Relaxed crystal structures

MgMo6O12 (R-3), relaxed in r2SCAN:
{"group": "R-3", "cell": {"a": 10.311, "c": 7.355}, "sites": [["Mo", "18f", 0.1653, 0.1348, 0.6472], ["Mg", "3a", 0, 0, 0], ["O", "18f", 0.0416, 0.1638, 0.8128], ["O", "18f", 0.3067, 0.0845, 0.5155]]}

MnW6O12 (R-3), relaxed in r2SCAN:
{"group": "R-3", "cell": {"a": 10.307, "c": 7.522}, "sites": [["W", "18f", 0.1658, 0.1326, 0.6451], ["Mn", "3a", 0, 0, 0], ["O", "18f", 0.0407, 0.1668, 0.806], ["O", "18f", 0.3097, 0.087, 0.5152]]}

ScW6O12 (R-3), relaxed in r2SCAN:
{"group": "R-3", "cell": {"a": 10.356, "c": 7.487}, "sites": [["W", "18f", 0.1677, 0.1345, 0.6413], ["Sc", "3a", 0, 0, 0], ["O", "18f", 0.0393, 0.1629, 0.8097], ["O", "18f", 0.3099, 0.0837, 0.5168]]}

SrW6O12 (R-3), relaxed in r2SCAN:
{"group": "R-3", "cell": {"a": 7.554, "c": 14.154}, "sites": [["W", "18f", 0.2249, 0.0404, 0.5753], ["Sr", "3a", 0, 0, 0], ["O", "18f", 0.2626, 0.8441, 0.5045], ["O", "18f", 0.2028, 0.2414, 0.6638]]}

BaW6O12 (I4/m), relaxed in r2SCAN:
{"group": "I4/m", "cell": {"a": 10.187, "c": 8.895}, "sites": [["Ba", "4e", 0, 0, 0.2127], ["W", "8h", 0.3172, 0.1816, 0], ["W", "16i", 0.3513, 0.1729, 0.3586], ["O", "8h", 0.1124, 0.1685, 0], ["O", "16i", 0.1527, 0.1927, 0.3206], ["O", "8h", 0.5223, 0.1685, 0], ["O", "16i", 0.5442, 0.1708, 0.3272]]}
